Relaxed point defects in Ti2NbC3 (Pnma)

Each is one defect in a periodic cell, named by the atoms that it adds and removes. Nearby atoms may have rearranged, and its site needn't be the most stable one. Unless it was free, the lattice is the bulk crystal's, which may come from another functional.

P in place of one C atom (C47Nb16PTi32), relaxed in PBEsol:
96
Lattice="-6.1514 -8.7044 0 6.1514 -8.7044 0 6.1514 0 9.232" pbc="T T T"
Ti 0.773 -16.321 0.758
C 0.751 -14.139 0.783
Nb -2.299 -11.968 0.778
Ti 0.765 -11.967 0.766
Nb 3.852 -11.969 0.778
C -2.285 -9.795 0.782
C 0.751 -9.795 0.785
C 3.865 -9.796 0.785
Nb -2.308 -7.616 0.769
Ti 0.769 -7.616 0.776
Nb 3.844 -7.616 0.79
C -2.285 -5.438 0.782
C 0.751 -5.438 0.785
C 3.865 -5.437 0.785
Ti 0.765 -3.266 0.766
C 0.751 -1.094 0.783
Ti -0.772 -14.129 2.29
Ti 2.311 -14.139 2.309
C -0.768 -11.967 2.309
C 2.307 -11.965 2.3
Ti -0.756 -9.802 2.291
Ti 2.311 -9.796 2.317
Ti 5.379 -9.808 2.29
C -3.845 -7.616 2.3
C -0.745 -7.616 2.287
C 2.308 -7.616 2.301
C 5.359 -7.616 2.288
Ti -0.756 -5.431 2.291
Ti 2.311 -5.436 2.317
C -0.768 -3.266 2.309
C 2.307 -3.268 2.3
Ti 2.311 -1.094 2.309
Ti -2.217 -7.616 3.747
Nb 6.837 -7.616 3.742
C 0.784 -14.136 3.824
C 3.833 -14.135 3.825
Nb 0.772 -11.958 3.827
Ti 3.845 -11.96 3.839
C -2.319 -9.802 3.825
C 0.794 -9.791 3.829
C 3.823 -9.794 3.829
C 6.935 -9.801 3.824
Nb 0.795 -7.616 3.839
Ti 3.822 -7.616 3.848
C 0.794 -5.442 3.829
C 3.823 -5.438 3.829
Nb 0.772 -3.274 3.827
Ti 3.845 -3.273 3.839
Nb 5.38 -14.141 5.395
Ti 2.312 -14.002 5.379
C 5.359 -11.968 5.399
C 2.324 -11.935 5.4
Ti 8.464 -9.936 5.379
Nb -0.771 -9.796 5.395
Ti 2.312 -9.786 5.381
Nb 5.363 -9.796 5.392
C -0.776 -7.616 5.404
C 2.325 -7.616 5.401
C 5.345 -7.616 5.399
P 8.499 -7.616 5.435
Ti 2.312 -5.447 5.381
Nb 5.363 -5.436 5.392
C 2.324 -3.298 5.4
C 5.359 -3.264 5.399
C 3.852 -14.134 6.936
Ti 3.844 -11.959 6.923
Ti 6.907 -11.976 6.94
C 0.77 -9.795 6.92
C 3.839 -9.794 6.928
C 6.91 -9.801 6.925
Ti 0.786 -7.616 6.932
Ti 3.819 -7.616 6.913
C 0.77 -5.437 6.92
C 3.839 -5.439 6.928
C 6.91 -5.431 6.925
Ti 3.844 -3.274 6.923
Ti 6.907 -3.257 6.94
C 3.852 -1.099 6.936
Ti 3.978 -16.321 7.042
Ti 6.805 -7.616 7.03
C 2.283 -11.967 8.449
C 5.399 -11.968 8.448
C 8.434 -11.97 8.449
C 2.285 -7.616 8.448
C 5.399 -3.265 8.448
C 5.433 -16.321 8.475
Ti 5.398 -14.127 8.476
Nb 2.295 -9.797 8.453
Ti 5.378 -9.804 8.472
Nb 8.447 -9.796 8.461
C 5.374 -7.616 8.469
C 8.433 -7.616 8.451
Nb 2.295 -5.436 8.453
Ti 5.378 -5.429 8.472
Nb 8.447 -5.437 8.461
Ti 5.398 -1.106 8.476
